Relaxed structures from a DFT study of an adlayer of CoCp on Si-terminated CoSi2(111)

They can include metastable forms and reference structures, such as a clean host or a free molecule. Learned potentials proposed many of the starting structures, and made any amorphous part.

A slab (C5Co49H5Si96), relaxed in rev-vdW-DF2 with the first 72 atoms held:
155
Lattice="13.1029 0 0 -6.5515 11.3475 0 0 0 30" pbc="T T F"
Si 4.368 0 6
Si 10.919 0 6
Si 1.092 1.891 6
Si 7.643 1.891 6
Si -2.184 3.783 6
Si 4.368 3.783 6
Si 1.092 5.674 6
Si 7.643 5.674 6
Si -2.184 7.565 6
Si 4.368 7.565 6
Si -5.46 9.456 6
Si 1.092 9.456 6
Co 2.184 0 6.772
Co 8.735 0 6.772
Co -1.092 1.891 6.772
Co 5.46 1.891 6.772
Co 2.184 3.783 6.772
Co 8.735 3.783 6.772
Co -1.092 5.674 6.772
Co 5.459 5.674 6.772
Co -4.368 7.565 6.772
Co 2.184 7.565 6.772
Co -1.092 9.456 6.772
Co 5.459 9.456 6.772
Si 0 0 7.544
Si 6.551 0 7.544
Si 3.276 1.891 7.544
Si 9.827 1.891 7.544
Si 0 3.783 7.544
Si 6.551 3.783 7.544
Si -3.276 5.674 7.544
Si 3.276 5.674 7.544
Si 0 7.565 7.544
Si 6.551 7.565 7.544
Si -3.276 9.456 7.544
Si 3.276 9.456 7.544
Si 2.184 0 9.088
Si 8.735 0 9.088
Si -1.092 1.891 9.088
Si 5.46 1.891 9.088
Si 2.184 3.783 9.088
Si 8.735 3.783 9.088
Si -1.092 5.674 9.088
Si 5.459 5.674 9.088
Si -4.368 7.565 9.088
Si 2.184 7.565 9.088
Si -1.092 9.456 9.088
Si 5.459 9.456 9.088
Co 0 0 9.861
Co 6.551 0 9.861
Co 3.276 1.891 9.861
Co 9.827 1.891 9.861
Co 0 3.783 9.861
Co 6.551 3.783 9.861
Co -3.276 5.674 9.861
Co 3.276 5.674 9.861
Co 0 7.565 9.861
Co 6.551 7.565 9.861
Co -3.276 9.456 9.861
Co 3.276 9.456 9.861
Si 4.368 0 10.633
Si 10.919 0 10.633
Si 1.092 1.891 10.633
Si 7.643 1.891 10.633
Si -2.184 3.783 10.633
Si 4.368 3.783 10.633
Si 1.092 5.674 10.633
Si 7.643 5.674 10.633
Si -2.184 7.565 10.633
Si 4.368 7.565 10.633
Si -5.46 9.456 10.633
Si 1.092 9.456 10.633
Si 3.271 1.888 12.187
Si 9.822 1.896 12.18
Si 0 3.783 12.183
Si 6.553 3.776 12.188
Si 3.276 5.675 12.186
Si 9.827 5.667 12.187
Si 0.001 7.566 12.186
Si 6.551 7.559 12.184
Si 3.269 9.445 12.181
Si -3.282 9.454 12.187
Si -6.546 11.346 12.18
Si -0.004 11.344 12.184
Co 1.087 1.89 12.944
Co 7.645 1.885 12.945
Co 4.366 3.78 12.94
Co 10.92 3.778 12.944
Co 1.092 5.673 12.94
Co 7.642 5.67 12.939
Co -2.186 7.562 12.94
Co 4.366 7.566 12.947
Co 1.094 9.456 12.947
Co 7.638 9.455 12.944
Co -2.186 11.344 12.938
Co 4.364 11.344 12.901
Si -1.092 1.891 13.713
Si 5.457 1.886 13.718
Si 2.182 3.783 13.722
Si 8.735 3.779 13.734
Si -1.09 5.673 13.721
Si 5.46 5.67 13.719
Si 2.183 7.563 13.739
Si 8.733 7.56 13.718
Si -1.095 9.455 13.719
Si 5.46 9.451 13.715
Si -4.369 11.345 13.734
Si 2.179 11.345 13.719
Si 4.365 11.344 15.147
Si 1.089 1.892 15.255
Si 7.641 1.885 15.257
Si -2.181 3.778 15.257
Si 4.366 3.78 15.258
Si 1.09 5.671 15.255
Si 7.643 5.672 15.256
Si -2.185 7.563 15.258
Si 4.37 7.562 15.258
Si 1.089 9.457 15.258
Si 7.641 9.45 15.255
Si -2.184 11.346 15.255
Co 11.978 1.832 16.028
Co 5.464 1.886 16.02
Co 2.175 3.775 16.024
Co -1.095 5.663 16.023
Co 5.457 5.676 16.022
Co 8.728 7.565 16.022
Co -1.088 9.455 16.021
Co 5.428 9.506 16.033
Co 2.244 11.344 16.041
Co 8.729 3.787 16.05
Co 2.177 7.553 16.055
Co -4.359 11.344 16.051
Si 3.284 1.895 16.717
Si 9.807 1.922 16.669
Si -0.01 3.767 16.691
Si 6.54 3.783 16.715
Si -3.276 5.681 16.717
Si 3.275 5.658 16.72
Si -0.013 7.556 16.72
Si 6.543 7.572 16.688
Si -3.268 9.446 16.715
Si 3.256 9.418 16.67
Si -6.512 11.344 16.661
Si 0.009 11.345 16.687
Co 4.365 11.34 17.758
C 11.935 0.68 19.446
H -0.271 1.294 19.449
H 6.202 9.931 19.447
C 5.342 10.596 19.447
C 9.714 0.028 19.465
H 8.628 0.059 19.466
C 10.588 1.161 19.458
H 10.284 2.205 19.494
H 3.605 9.169 19.498
C 3.97 10.194 19.459

A slab (C10Co50H10Si96), relaxed in rev-vdW-DF2 with the first 72 atoms held:
166
Lattice="13.1029 0 0 -6.5515 11.3475 0 0 0 30" pbc="T T F"
Si 4.368 0 6
Si 10.919 0 6
Si 1.092 1.891 6
Si 7.643 1.891 6
Si -2.184 3.783 6
Si 4.368 3.783 6
Si 1.092 5.674 6
Si 7.643 5.674 6
Si -2.184 7.565 6
Si 4.368 7.565 6
Si -5.46 9.456 6
Si 1.092 9.456 6
Co 2.184 0 6.772
Co 8.735 0 6.772
Co -1.092 1.891 6.772
Co 5.46 1.891 6.772
Co 2.184 3.783 6.772
Co 8.735 3.783 6.772
Co -1.092 5.674 6.772
Co 5.459 5.674 6.772
Co -4.368 7.565 6.772
Co 2.184 7.565 6.772
Co -1.092 9.456 6.772
Co 5.459 9.456 6.772
Si 0 0 7.544
Si 6.551 0 7.544
Si 3.276 1.891 7.544
Si 9.827 1.891 7.544
Si 0 3.783 7.544
Si 6.551 3.783 7.544
Si -3.276 5.674 7.544
Si 3.276 5.674 7.544
Si 0 7.565 7.544
Si 6.551 7.565 7.544
Si -3.276 9.456 7.544
Si 3.276 9.456 7.544
Si 2.184 0 9.088
Si 8.735 0 9.088
Si -1.092 1.891 9.088
Si 5.46 1.891 9.088
Si 2.184 3.783 9.088
Si 8.735 3.783 9.088
Si -1.092 5.674 9.088
Si 5.459 5.674 9.088
Si -4.368 7.565 9.088
Si 2.184 7.565 9.088
Si -1.092 9.456 9.088
Si 5.459 9.456 9.088
Co 0 0 9.861
Co 6.551 0 9.861
Co 3.276 1.891 9.861
Co 9.827 1.891 9.861
Co 0 3.783 9.861
Co 6.551 3.783 9.861
Co -3.276 5.674 9.861
Co 3.276 5.674 9.861
Co 0 7.565 9.861
Co 6.551 7.565 9.861
Co -3.276 9.456 9.861
Co 3.276 9.456 9.861
Si 4.368 0 10.633
Si 10.919 0 10.633
Si 1.092 1.891 10.633
Si 7.643 1.891 10.633
Si -2.184 3.783 10.633
Si 4.368 3.783 10.633
Si 1.092 5.674 10.633
Si 7.643 5.674 10.633
Si -2.184 7.565 10.633
Si 4.368 7.565 10.633
Si -5.46 9.456 10.633
Si 1.092 9.456 10.633
Si 13.094 0.007 12.181
Si 3.273 1.893 12.18
Si 9.838 1.888 12.181
Si -0.002 3.779 12.188
Si 6.549 3.792 12.18
Si -3.273 5.673 12.18
Si 3.279 5.674 12.187
Si -0.002 7.569 12.188
Si 6.546 7.552 12.182
Si -3.267 9.459 12.18
Si 3.272 9.452 12.18
Si -0.01 11.336 12.182
Co 1.092 1.888 12.948
Co 7.642 1.888 12.899
Co 4.371 3.78 12.949
Co 10.916 3.781 12.948
Co 1.092 5.674 12.943
Co -2.188 7.567 12.949
Co 7.641 9.454 12.899
Co 4.366 0.002 12.956
Co 7.646 5.674 12.956
Co 4.369 7.566 12.95
Co 1.091 9.459 12.951
Co 4.365 11.344 12.955
Si 2.181 0 13.706
Si -1.092 1.892 13.744
Si 5.458 1.893 13.711
Si 2.183 3.782 13.718
Si 8.736 3.78 13.706
Si -1.093 5.674 13.717
Si 5.457 5.673 13.747
Si -4.366 7.565 13.713
Si 2.183 7.564 13.719
Si -1.092 9.455 13.748
Si 5.457 9.453 13.709
Si 2.182 11.344 13.712
Si 7.641 1.887 15.143
Si 7.64 9.453 15.143
Si 4.364 -0.001 15.259
Si 1.096 1.886 15.257
Si 4.363 3.772 15.257
Si 10.911 3.784 15.257
Si 1.09 5.671 15.26
Si 7.644 5.671 15.258
Si -2.192 7.557 15.258
Si 4.364 7.57 15.258
Si 1.097 9.457 15.259
Si 4.363 11.343 15.256
Co 8.711 0.052 16.039
Co 5.514 1.879 16.035
Co 8.695 3.732 16.024
Co 2.188 3.766 16.026
Co -1.109 5.67 16.025
Co 2.187 7.572 16.027
Co 8.696 7.608 16.04
Co 5.514 9.463 16.033
Co -4.393 11.288 16.025
Co -1.087 1.902 16.078
Co 5.441 5.671 16.08
Co -1.087 9.44 16.081
Si -0.015 0.035 16.657
Si 3.278 1.877 16.678
Si 9.863 1.897 16.662
Si 0.01 3.801 16.716
Si 6.525 3.81 16.66
Si 3.25 5.67 16.719
Si 9.813 5.669 16.677
Si 0.009 7.542 16.718
Si 6.523 7.535 16.666
Si -3.24 9.448 16.666
Si 3.279 9.462 16.676
Si -0.015 11.309 16.668
Co 7.637 1.889 17.762
Co 7.635 9.453 17.761
H 1.037 0.427 19.448
H 5.415 2.507 19.447
C 7.579 3.12 19.446
H 7.525 4.206 19.448
H 5.425 10.137 19.436
C -5.496 10.687 19.447
H 9.083 0.111 19.462
C 6.975 0.886 19.471
C 8.404 0.959 19.468
C 6.464 2.222 19.457
C 8.778 2.34 19.453
H 9.793 2.731 19.468
H -4.082 7.632 19.466
H 6.306 7.582 19.502
C -4.74 8.498 19.47
C 6.932 8.471 19.466
C 6.466 9.823 19.451
C -4.324 9.867 19.458
H -3.296 10.223 19.478
H -0.167 11.32 19.51

A slab (C10Co50H10Si96), relaxed in rev-vdW-DF2 with the first 72 atoms held:
166
Lattice="13.1029 0 0 -6.5515 11.3475 0 0 0 30" pbc="T T F"
Si 4.368 0 6
Si 10.919 0 6
Si 1.092 1.891 6
Si 7.643 1.891 6
Si -2.184 3.783 6
Si 4.368 3.783 6
Si 1.092 5.674 6
Si 7.643 5.674 6
Si -2.184 7.565 6
Si 4.368 7.565 6
Si -5.46 9.456 6
Si 1.092 9.456 6
Co 2.184 0 6.772
Co 8.735 0 6.772
Co -1.092 1.891 6.772
Co 5.46 1.891 6.772
Co 2.184 3.783 6.772
Co 8.735 3.783 6.772
Co -1.092 5.674 6.772
Co 5.459 5.674 6.772
Co -4.368 7.565 6.772
Co 2.184 7.565 6.772
Co -1.092 9.456 6.772
Co 5.459 9.456 6.772
Si 0 0 7.544
Si 6.551 0 7.544
Si 3.276 1.891 7.544
Si 9.827 1.891 7.544
Si 0 3.783 7.544
Si 6.551 3.783 7.544
Si -3.276 5.674 7.544
Si 3.276 5.674 7.544
Si 0 7.565 7.544
Si 6.551 7.565 7.544
Si -3.276 9.456 7.544
Si 3.276 9.456 7.544
Si 2.184 0 9.088
Si 8.735 0 9.088
Si -1.092 1.891 9.088
Si 5.46 1.891 9.088
Si 2.184 3.783 9.088
Si 8.735 3.783 9.088
Si -1.092 5.674 9.088
Si 5.459 5.674 9.088
Si -4.368 7.565 9.088
Si 2.184 7.565 9.088
Si -1.092 9.456 9.088
Si 5.459 9.456 9.088
Co 0 0 9.861
Co 6.551 0 9.861
Co 3.276 1.891 9.861
Co 9.827 1.891 9.861
Co 0 3.783 9.861
Co 6.551 3.783 9.861
Co -3.276 5.674 9.861
Co 3.276 5.674 9.861
Co 0 7.565 9.861
Co 6.551 7.565 9.861
Co -3.276 9.456 9.861
Co 3.276 9.456 9.861
Si 4.368 0 10.633
Si 10.919 0 10.633
Si 1.092 1.891 10.633
Si 7.643 1.891 10.633
Si -2.184 3.783 10.633
Si 4.368 3.783 10.633
Si 1.092 5.674 10.633
Si 7.643 5.674 10.633
Si -2.184 7.565 10.633
Si 4.368 7.565 10.633
Si -5.46 9.456 10.633
Si 1.092 9.456 10.633
Si -0.003 0.004 12.178
Si 6.549 0.003 12.187
Si 3.274 1.895 12.184
Si 9.824 1.879 12.183
Si 0.009 3.78 12.183
Si 6.549 3.784 12.183
Si -3.279 5.678 12.178
Si 3.274 5.676 12.186
Si -0.002 7.57 12.184
Si 6.549 7.553 12.184
Si -3.266 9.454 12.183
Si 3.273 9.458 12.183
Co 4.364 0.002 12.947
Co 7.645 1.894 12.95
Co 4.367 3.784 12.943
Co 10.917 3.781 12.902
Co 1.089 5.676 12.946
Co 4.369 7.567 12.948
Co 1.091 9.459 12.944
Co 7.642 9.456 12.902
Co 1.091 1.889 12.952
Co 7.646 5.671 12.954
Co -2.185 7.563 12.951
Co 4.37 11.346 12.953
Si 8.733 0 13.735
Si -1.091 1.888 13.721
Si 5.457 1.896 13.72
Si 2.185 3.785 13.732
Si 8.735 3.78 13.715
Si -1.091 5.673 13.707
Si 5.457 5.673 13.734
Si -4.366 7.562 13.721
Si 2.181 7.57 13.72
Si -1.091 9.459 13.733
Si 5.459 9.454 13.71
Si -4.367 11.346 13.711
Si 10.918 3.779 15.148
Si 7.643 9.453 15.148
Si 4.363 0.004 15.259
Si 1.098 1.884 15.256
Si 7.638 1.894 15.26
Si 4.366 3.781 15.256
Si 1.089 5.678 15.257
Si 7.642 5.661 15.258
Si -2.179 7.559 15.257
Si 4.361 7.567 15.258
Si 1.09 9.456 15.258
Si 4.366 11.337 15.258
Co 5.457 1.888 16.025
Co 8.795 3.785 16.04
Co -1.129 5.621 16.024
Co 2.181 7.562 16.028
Co 5.518 9.458 16.031
Co -4.407 11.293 16.034
Co 11.977 1.945 16.051
Co 2.19 3.775 16.05
Co 5.458 5.661 16.053
Co 8.701 7.618 16.052
Co -1.088 9.449 16.052
Co 2.183 11.336 16.053
Si 13.072 0.045 16.642
Si -3.302 5.721 16.642
Si 6.549 0 16.725
Si 3.276 1.875 16.698
Si 9.801 1.859 16.664
Si 0.038 3.789 16.654
Si 6.562 3.771 16.7
Si 3.273 5.674 16.726
Si -0.002 7.548 16.697
Si 6.523 7.532 16.655
Si 3.287 9.446 16.699
Si -3.24 9.462 16.665
Co -2.186 3.791 17.764
Co 7.632 9.46 17.764
C -1.245 4.592 19.448
H -0.416 5.295 19.436
H 5.45 8.667 19.439
C 6.471 9.04 19.45
H 2.351 0.022 19.46
H 10.377 1.567 19.505
H -0.21 2.6 19.463
C 10.64 2.622 19.472
C -1.139 3.165 19.459
H 8.631 3.63 19.465
C 9.715 3.714 19.469
C -2.635 4.93 19.456
H -3.042 5.938 19.483
H 7.692 7.156 19.465
C 7.66 8.243 19.46
H -3.27 8.832 19.505
C -4.317 9.125 19.472
C 6.864 10.415 19.455
C -4.809 10.469 19.467
H 6.189 11.267 19.482

A slab (C10Co50H10Si96), relaxed in rev-vdW-DF2 with the first 72 atoms held:
166
Lattice="13.1029 0 0 -6.5515 11.3475 0 0 0 30" pbc="T T F"
Si 4.368 0 6
Si 10.919 0 6
Si 1.092 1.891 6
Si 7.643 1.891 6
Si -2.184 3.783 6
Si 4.368 3.783 6
Si 1.092 5.674 6
Si 7.643 5.674 6
Si -2.184 7.565 6
Si 4.368 7.565 6
Si -5.46 9.456 6
Si 1.092 9.456 6
Co 2.184 0 6.772
Co 8.735 0 6.772
Co -1.092 1.891 6.772
Co 5.46 1.891 6.772
Co 2.184 3.783 6.772
Co 8.735 3.783 6.772
Co -1.092 5.674 6.772
Co 5.459 5.674 6.772
Co -4.368 7.565 6.772
Co 2.184 7.565 6.772
Co -1.092 9.456 6.772
Co 5.459 9.456 6.772
Si 0 0 7.544
Si 6.551 0 7.544
Si 3.276 1.891 7.544
Si 9.827 1.891 7.544
Si 0 3.783 7.544
Si 6.551 3.783 7.544
Si -3.276 5.674 7.544
Si 3.276 5.674 7.544
Si 0 7.565 7.544
Si 6.551 7.565 7.544
Si -3.276 9.456 7.544
Si 3.276 9.456 7.544
Si 2.184 0 9.088
Si 8.735 0 9.088
Si -1.092 1.891 9.088
Si 5.46 1.891 9.088
Si 2.184 3.783 9.088
Si 8.735 3.783 9.088
Si -1.092 5.674 9.088
Si 5.459 5.674 9.088
Si -4.368 7.565 9.088
Si 2.184 7.565 9.088
Si -1.092 9.456 9.088
Si 5.459 9.456 9.088
Co 0 0 9.861
Co 6.551 0 9.861
Co 3.276 1.891 9.861
Co 9.827 1.891 9.861
Co 0 3.783 9.861
Co 6.551 3.783 9.861
Co -3.276 5.674 9.861
Co 3.276 5.674 9.861
Co 0 7.565 9.861
Co 6.551 7.565 9.861
Co -3.276 9.456 9.861
Co 3.276 9.456 9.861
Si 4.368 0 10.633
Si 10.919 0 10.633
Si 1.092 1.891 10.633
Si 7.643 1.891 10.633
Si -2.184 3.783 10.633
Si 4.368 3.783 10.633
Si 1.092 5.674 10.633
Si 7.643 5.674 10.633
Si -2.184 7.565 10.633
Si 4.368 7.565 10.633
Si -5.46 9.456 10.633
Si 1.092 9.456 10.633
Si 0.003 0 12.179
Si 6.555 0.001 12.187
Si 3.274 1.895 12.187
Si 9.822 1.879 12.182
Si 0.009 3.786 12.18
Si 6.549 3.779 12.18
Si 3.267 5.664 12.182
Si 9.818 5.683 12.181
Si -0.002 7.568 12.179
Si 6.563 7.562 12.181
Si -3.278 9.454 12.189
Si 3.274 9.467 12.18
Co 4.368 0.001 12.943
Co 1.089 1.894 12.948
Co 10.917 3.783 12.899
Co -2.183 7.562 12.948
Co 4.368 7.564 12.899
Co 1.095 9.456 12.948
Co 7.64 9.456 12.948
Co 10.922 0.001 12.956
Co 7.646 1.893 12.95
Co 4.367 3.786 12.95
Co 1.09 5.677 12.956
Co 7.641 5.671 12.955
Si 2.184 0 13.717
Si 8.734 0.001 13.748
Si -1.09 1.893 13.709
Si 5.459 1.891 13.719
Si 2.184 3.782 13.747
Si 8.733 3.781 13.71
Si -1.095 5.675 13.709
Si 5.458 5.671 13.711
Si -4.368 7.566 13.743
Si 2.183 7.568 13.708
Si -1.093 9.457 13.717
Si 5.461 9.455 13.709
Si 10.917 3.781 15.142
Si 4.367 7.562 15.142
Si 1.085 1.884 15.256
Si 7.639 1.897 15.258
Si 4.373 3.783 15.258
Si 1.088 5.674 15.257
Si 7.64 5.67 15.258
Si -2.179 7.56 15.258
Si 1.088 9.448 15.256
Si 7.635 9.459 15.258
Si -2.185 11.346 15.26
Si 4.369 11.345 15.257
Co 5.464 1.9 16.028
Co 11.972 1.934 16.03
Co 8.791 3.789 16.035
Co -1.116 5.615 16.031
Co 5.436 5.726 16.036
Co 2.239 7.553 16.029
Co -1.087 9.442 16.025
Co 5.42 9.406 16.03
Co -4.384 11.345 16.025
Co 2.19 3.766 16.081
Co -4.362 7.575 16.076
Co 2.165 11.345 16.082
Si 13.09 -0.001 16.677
Si 3.285 1.868 16.719
Si 9.801 1.86 16.66
Si 0.036 3.773 16.662
Si 6.556 3.792 16.675
Si 3.261 5.636 16.66
Si -3.291 5.708 16.665
Si 0.005 7.554 16.677
Si 6.587 7.57 16.666
Si -3.266 9.474 16.714
Si 3.248 9.484 16.66
Si -0.026 11.345 16.719
Co 10.914 3.782 17.759
Co 4.365 7.559 17.758
H 8.653 3.36 19.449
H -0.598 5.448 19.444
C 3.301 8.178 19.446
H 2.36 8.724 19.447
H 4.846 9.815 19.443
H 10.614 1.493 19.466
C 10.759 2.571 19.452
H -0.106 2.778 19.46
C -1.085 3.25 19.45
C 9.722 3.558 19.458
C -1.345 4.658 19.454
C -2.763 4.848 19.461
H 5.28 5.455 19.454
H -3.277 5.806 19.497
H 2.635 6.029 19.47
C 4.844 6.451 19.462
C 3.445 6.755 19.452
C 5.565 7.687 19.463
H 6.647 7.8 19.5
C 4.611 8.754 19.452

A slab (C10Co50H10Si96), relaxed in rev-vdW-DF2 with the first 72 atoms held:
166
Lattice="13.1029 0 0 -6.5515 11.3475 0 0 0 30" pbc="T T F"
Si 4.368 0 6
Si 10.919 0 6
Si 1.092 1.891 6
Si 7.643 1.891 6
Si -2.184 3.783 6
Si 4.368 3.783 6
Si 1.092 5.674 6
Si 7.643 5.674 6
Si -2.184 7.565 6
Si 4.368 7.565 6
Si -5.46 9.456 6
Si 1.092 9.456 6
Co 2.184 0 6.772
Co 8.735 0 6.772
Co -1.092 1.891 6.772
Co 5.46 1.891 6.772
Co 2.184 3.783 6.772
Co 8.735 3.783 6.772
Co -1.092 5.674 6.772
Co 5.459 5.674 6.772
Co -4.368 7.565 6.772
Co 2.184 7.565 6.772
Co -1.092 9.456 6.772
Co 5.459 9.456 6.772
Si 0 0 7.544
Si 6.551 0 7.544
Si 3.276 1.891 7.544
Si 9.827 1.891 7.544
Si 0 3.783 7.544
Si 6.551 3.783 7.544
Si -3.276 5.674 7.544
Si 3.276 5.674 7.544
Si 0 7.565 7.544
Si 6.551 7.565 7.544
Si -3.276 9.456 7.544
Si 3.276 9.456 7.544
Si 2.184 0 9.088
Si 8.735 0 9.088
Si -1.092 1.891 9.088
Si 5.46 1.891 9.088
Si 2.184 3.783 9.088
Si 8.735 3.783 9.088
Si -1.092 5.674 9.088
Si 5.459 5.674 9.088
Si -4.368 7.565 9.088
Si 2.184 7.565 9.088
Si -1.092 9.456 9.088
Si 5.459 9.456 9.088
Co 0 0 9.861
Co 6.551 0 9.861
Co 3.276 1.891 9.861
Co 9.827 1.891 9.861
Co 0 3.783 9.861
Co 6.551 3.783 9.861
Co -3.276 5.674 9.861
Co 3.276 5.674 9.861
Co 0 7.565 9.861
Co 6.551 7.565 9.861
Co -3.276 9.456 9.861
Co 3.276 9.456 9.861
Si 4.368 0 10.633
Si 10.919 0 10.633
Si 1.092 1.891 10.633
Si 7.643 1.891 10.633
Si -2.184 3.783 10.633
Si 4.368 3.783 10.633
Si 1.092 5.674 10.633
Si 7.643 5.674 10.633
Si -2.184 7.565 10.633
Si 4.368 7.565 10.633
Si -5.46 9.456 10.633
Si 1.092 9.456 10.633
Si 6.561 0.003 12.18
Si 3.267 1.899 12.181
Si 9.818 1.881 12.182
Si 0.011 3.78 12.181
Si 6.548 3.784 12.179
Si -3.278 5.685 12.18
Si 3.273 5.671 12.189
Si 0.003 7.564 12.179
Si 6.555 7.565 12.187
Si -3.28 9.443 12.182
Si 3.273 9.46 12.187
Si 6.548 11.343 12.18
Co -2.184 3.782 12.898
Co 4.367 3.78 12.948
Co 1.088 5.673 12.948
Co 7.646 5.672 12.947
Co 4.368 7.566 12.943
Co -5.458 9.457 12.949
Co 1.088 9.458 12.949
Co -2.185 11.346 12.898
Co 10.918 0.002 12.951
Co 1.089 1.889 12.954
Co 7.641 1.893 12.955
Co -2.18 7.565 12.956
Si 5.457 1.892 13.708
Si 12.009 1.889 13.708
Si 2.183 3.784 13.744
Si 8.734 3.785 13.708
Si -1.09 5.672 13.711
Si 5.459 5.674 13.717
Si 2.183 7.565 13.717
Si 8.733 7.565 13.746
Si -1.09 9.457 13.713
Si 5.459 9.455 13.719
Si -4.37 11.345 13.706
Si 2.183 11.346 13.747
Si 10.918 3.78 15.141
Si -2.186 11.345 15.141
Si 1.087 1.888 15.256
Si 7.637 1.889 15.257
Si 4.372 3.779 15.257
Si 1.084 5.676 15.258
Si 7.64 5.664 15.255
Si -2.182 7.561 15.258
Si 4.366 7.563 15.26
Si 1.084 9.449 15.257
Si -5.463 9.461 15.257
Si 4.373 11.346 15.258
Co 2.239 0.007 16.027
Co 5.434 1.832 16.03
Co -1.116 1.942 16.032
Co 8.79 3.769 16.028
Co -1.131 5.623 16.035
Co 5.464 5.659 16.025
Co 2.168 7.562 16.024
Co -1.132 9.499 16.038
Co 5.464 9.464 16.029
Co 2.188 3.794 16.079
Co 8.718 7.562 16.077
Co 2.188 11.329 16.081
Si 0.006 0.008 16.676
Si 3.259 1.926 16.655
Si 9.811 1.851 16.655
Si 0.034 3.786 16.666
Si 6.557 3.771 16.677
Si 3.286 5.693 16.715
Si 9.799 5.7 16.662
Si -0.012 7.563 16.676
Si 6.528 7.561 16.717
Si -3.305 9.425 16.659
Si 3.285 9.432 16.719
Si 0.034 11.339 16.669
Co 10.909 3.78 17.756
Co -2.194 11.341 17.757
C 3.251 0.544 19.439
H 2.277 1.026 19.43
C 4.521 1.206 19.448
H 11.187 1.484 19.444
H 4.681 2.282 19.445
C 11.049 2.563 19.447
H 8.808 2.788 19.427
C 9.793 3.251 19.438
C 10.056 4.657 19.449
C -3.065 10.48 19.448
C 5.541 0.203 19.464
H 6.614 0.381 19.502
H 0.055 3.346 19.5
C -1.014 3.545 19.463
C -1.627 4.839 19.461
H 9.306 5.446 19.472
H -1.103 5.792 19.454
H -1.144 9.307 19.455
H -3.83 9.707 19.47
C -1.649 10.27 19.462
